Monoclinic PoCl from first principles

The starting structure is a guess, made by putting other elements into another crystal's structure, with its cell estimated from like compounds, by learned potentials and a fit to DFT's volumes.

We optimised the atoms and lattice with plane-wave r2SCAN+D3(BJ) in our DFT code, keeping the symmetry. For comparison we relaxed it with the hybrid HSE06+D3(BJ) (our DFT code) and rVV10 (our DFT code).

Computing times, on virtual CPUs of a shared AMD EPYC server
Method | k-points | One run
r2SCAN+D3(BJ) (our DFT code) | 6×6×6 | 2.6 min on 2 CPUs
rVV10 (our DFT code) | 6×6×6 | 88 s on 2 CPUs
r2SCAN+rVV10 (our DFT code) | 6×6×6 | 64 s on 2 CPUs
HLE17 (VASP) | 6×6×6 | not given
HISS (our DFT code) | 4×4×4 | 1.7 min on 4 CPUs
HSE06+D3(BJ) (our DFT code) | 4×4×4 | 88 s on 4 CPUs
One run is the wall time to compute the 8-atom cell from scratch, at fixed geometry with those k-points, plus any analysis of its bands, orbitals and charges, which differs between methods. Semilocal runs correct the energies, forces and stresses of HSE06+D3(BJ) (our DFT code) for a coarse k-mesh, and a single run's time leaves them out.

Spin-orbit coupling splits the 6p bands of Po by 2 eV or more, so the gaps, masses and densities of states of a method without it are rough. HSE06+D3(BJ) (our DFT code): In tests on layered crystals, this functional made a layer's own lattice about 1% too small, and put the layers about 3% too close. The HSE06+D3(BJ) k-mesh is coarse, which can put its gap about 0.05 eV off.

data_PoCl
_symmetry_space_group_name_H-M 'C2/m'
_symmetry_Int_Tables_number 12
_cell_length_a 13.708
_cell_length_b 4.249
_cell_length_c 10.359
_cell_angle_alpha 90
_cell_angle_beta 124.89
_cell_angle_gamma 90
loop_
_atom_site_label
_atom_site_fract_x
_atom_site_fract_y
_atom_site_fract_z
Cl1 0.8921 0 0.0551
Cl2 0.3624 0 0.3195
Po1 0.0699 0 0.3422
Po2 0.7022 0 0.2898

Method | Band gap (eV) | Formation energy (eV/atom) | Volume per atom (Å³) | Bulk modulus (GPa)
r2SCAN+D3(BJ) | 0.67 | −0.561 | 30.93 | n/a
HSE06+D3(BJ) | 1.03 | −0.494 | 29.12 | n/a
rVV10 | 0.26 | −0.548 | 31.18 | 19

In r2SCAN+D3(BJ) the valence edge is mainly Po p and Cl p; the conduction edge is mainly Po p. The hybrid HISS in our DFT code disagrees on the band gap, giving 1.30 eV. The machine-learned potential PET-MAD-S 1.6+D3(BJ) has no result, as it shrinks the cell's volume by over 3%, and such a cell with this element isn't given.

At 0 K, r2SCAN+D3(BJ) finds no imaginary vibration at the zone centre.